Relaxed structures from a DFT study of a free-standing (001) film of 2 cation layers cut from non-polar orthorhombic (Pbcn) Hf0.5Zr0.5O2; indexed on a 5.0 × 5.7 × 5.2 Å cell, Hf and Zr in alternate planes, bare

They can include metastable forms, forms that only their symmetry keeps from distorting, and reference structures, such as a clean host or a free molecule. Many lattices were held, and may come from another functional. Learned potentials proposed many of the starting structures, and made any amorphous part.

A bulk crystal (Hf0.5Zr0.5O2), relaxed in r2SCAN+rVV10 with the lattice free:
{"group": "P2/c", "cell": {"a": 4.951, "b": 5.693, "c": 5.207, "beta": 90.66}, "sites": [["Hf", "2e", 0, 0.1828, 0.25], ["O", "4g", 0.2257, 0.101, 0.9295], ["O", "4g", 0.2726, 0.3978, 0.4239], ["Zr", "2f", 0.5, 0.3124, 0.75]]}

A film (2 Hf, 8 O and 2 Zr atoms), relaxed in r2SCAN+rVV10:
12
Lattice="4.9509 0 0 0 5.6926 0 0 0 18.2" pbc="T T F"
O 3.694 2.556 7.01
O 3.223 5.414 6.999
Zr 2.465 3.837 7.847
Hf 4.453 0.986 7.885
O 1.256 2.03 8.475
O 0.66 4.893 8.476
O 3.74 0.796 9.722
O 3.145 3.66 9.724
Hf 4.9 4.704 10.313
Zr 1.938 1.852 10.352
O 1.174 0.279 11.201
O 0.711 3.136 11.19

A film (2 Hf, 8 O and 2 Zr atoms), relaxed in r2SCAN+rVV10:
12
Lattice="4.9509 0 0 0 5.6926 0 0 0 18.3" pbc="T T F"
O 3.684 2.102 7.028
O 1.194 4.978 7.017
Hf 0.039 0.696 7.793
Zr 2.51 3.539 7.76
O 1.092 2.302 8.47
O 3.564 5.153 8.478
O 0.48 0.342 9.822
O 2.952 3.193 9.83
Zr 1.534 1.956 10.54
Hf 4.005 4.8 10.507
O 2.851 0.517 11.283
O 0.36 3.394 11.272

A bulk crystal (Hf0.5Zr0.5O2), relaxed in r2SCAN+rVV10 with the lattice free:
{"group": "P2_1", "cell": {"a": 5.107, "b": 5.209, "c": 5.268, "beta": 99.2}, "sites": [["Hf", "2a", 0.2772, 0.0422, 0.9588], ["O", "2a", 0.0719, 0.3409, 0.0847], ["O", "2a", 0.0773, 0.1541, 0.5868], ["O", "2a", 0.4468, 0.7602, 0.2289], ["O", "2a", 0.4478, 0.743, 0.7332], ["Zr", "2a", 0.2764, 0.4596, 0.459]]}

A bulk crystal (Hf0.5Zr0.5O2), relaxed in r2SCAN+rVV10 with the lattice free:
{"group": "Pc", "cell": {"a": 5.061, "b": 5.039, "c": 5.248, "beta": 90.21}, "sites": [["Hf", "2a", 0.2449, 0.2686, 0.5337], ["O", "2a", 0.1096, 0.0688, 0.8647], ["O", "2a", 0.4939, 0.4605, 0.2679], ["O", "2a", 0.6071, 0.0744, 0.6282], ["O", "2a", 0.9974, 0.4606, 0.2354], ["Zr", "2a", 0.7452, 0.2662, 0.9701]]}

A bulk crystal (Hf0.5Zr0.5O2), relaxed in r2SCAN+rVV10 with the lattice free:
{"group": "P-4m2", "cell": {"a": 3.58, "c": 5.181}, "sites": [["Hf", "1d", 0, 0, 0.5], ["O", "2g", 0, 0.5, 0.202], ["O", "2g", 0, 0.5, 0.6986], ["Zr", "1b", 0.5, 0.5, 0]]}

A bulk crystal (Hf0.5Zr0.5O2), relaxed in r2SCAN+rVV10 with the lattice free:
{"group": "Pca2_1", "cell": {"a": 10.023, "b": 5.063, "c": 5.238}, "sites": [["Hf", "4a", 0.1149, 0.4953, 0.9638], ["O", "4a", 0.0228, 0.7506, 0.2369], ["O", "4a", 0.0231, 0.2542, 0.2599], ["O", "4a", 0.208, 0.1212, 0.8789], ["O", "4a", 0.2109, 0.6189, 0.6276], ["Zr", "4a", 0.1158, 0.9958, 0.5329]]}

A bulk crystal (Hf0.5Zr0.5O2), relaxed in r2SCAN+rVV10 with the lattice free:
{"group": "Pnc2", "cell": {"a": 5.209, "b": 4.949, "c": 5.694}, "sites": [["Hf", "2b", 0.5, 0, 0.1823], ["O", "4c", 0.1775, 0.2243, 0.1032], ["O", "4c", 0.325, 0.7286, 0.3995], ["Zr", "2a", 0, 0, 0.8123]]}
